Computed properties of LuNi6Se8 (Fm-3m)

LuNi6Se8 was built from LuCu6O8 (Fm-3m; itself a constructed crystal) by replacing O by Se, then replacing Cu by Ni.

The geometry is from PBEsol (our DFT code, 420 eV cutoff) under symmetry constraints. Values from the hybrid HSE06 (our DFT code) and the machine-learned potential PET-OMat-S follow a separate relaxation.

Computing times, on virtual CPUs of a shared AMD EPYC server
Method | k-points | One run
PBEsol (our DFT code) | 5×5×5 | 45 s on 1 CPU
r2SCAN (our DFT code) | 5×5×5 | 47 s on 1 CPU
r2SCAN-L (VASP) | 5×5×5 | not given
HSE06 (our DFT code) | 5×5×5 | 54 s on 12 CPUs
PET-OMat-S | n/a | 1 s on 1 CPU
PBEsol+DMFT (w2dynamics) | 6×6×6 | not given
One run is the wall time to compute the 15-atom cell from scratch, at fixed geometry with those k-points, plus any analysis of its bands, orbitals and charges, which differs between methods. DMFT's k-points and times are for primitive cells, which can have fewer atoms, and one run covers its bands and all the iterations of its loop.

The properties listed below are for a state with no moment on Ni. HSE06 tends to make a metal's bands too wide and its moments too large, so a GGA is often nearer to measurement. The density of states is a broadened average over interpolated bands, and can be 20% or more from the value at the Fermi level itself.

data_LuNi6Se8
_symmetry_space_group_name_H-M 'Fm-3m'
_symmetry_Int_Tables_number 225
_cell_length_a 11.166
_cell_length_b 11.166
_cell_length_c 11.166
_cell_angle_alpha 90
_cell_angle_beta 90
_cell_angle_gamma 90
loop_
_atom_site_label
_atom_site_fract_x
_atom_site_fract_y
_atom_site_fract_z
Se1 0.1451 0.1451 0.1451
Ni1 0 0.25 0.25
Lu1 0 0 0

At 0 K, PBEsol finds a vibration that is very soft or unstable, though r2SCAN in our DFT code finds no imaginary vibration at the zone centre.

Property | Method and value
Formation energy (eV/atom) | PBEsol gives −0.279, HSE06 gives −0.543, PET-OMat-S gives −0.342
Volume per atom (Å³) | PBEsol gives 23.20, HSE06 gives 24.09, PET-OMat-S gives 24.31
Bulk modulus (GPa) | PBEsol gives 77, PET-OMat-S gives 70
Density of states within 0.4 eV of E_F (states/eV per atom) | PBEsol gives 0.74, HSE06 gives 0.44
Shear modulus (GPa) | PBEsol gives 4, PET-OMat-S gives 15
Debye temperature from elasticity (K) | PBEsol gives 104, PET-OMat-S gives 198

It has no band gap in PBEsol, and the states at the Fermi level are mainly Se p and Ni d. It has none in HSE06 either. Local-orbital PBEsol in the program SIESTA disagrees on the formation energy, giving −0.140 eV/atom. Dynamical mean-field theory (PBEsol+DMFT in w2dynamics; U = 8.5 eV and J = 0.93 eV on Ni d; a static U of 3 eV on Se p; no 4f states) describes the paramagnet at 600 K. Such results depend on U and J, and some true Mott insulators stay metals. The paramagnet is a Fermi liquid. It has a mass enhancement of 1.3 and no large unscreened d moment.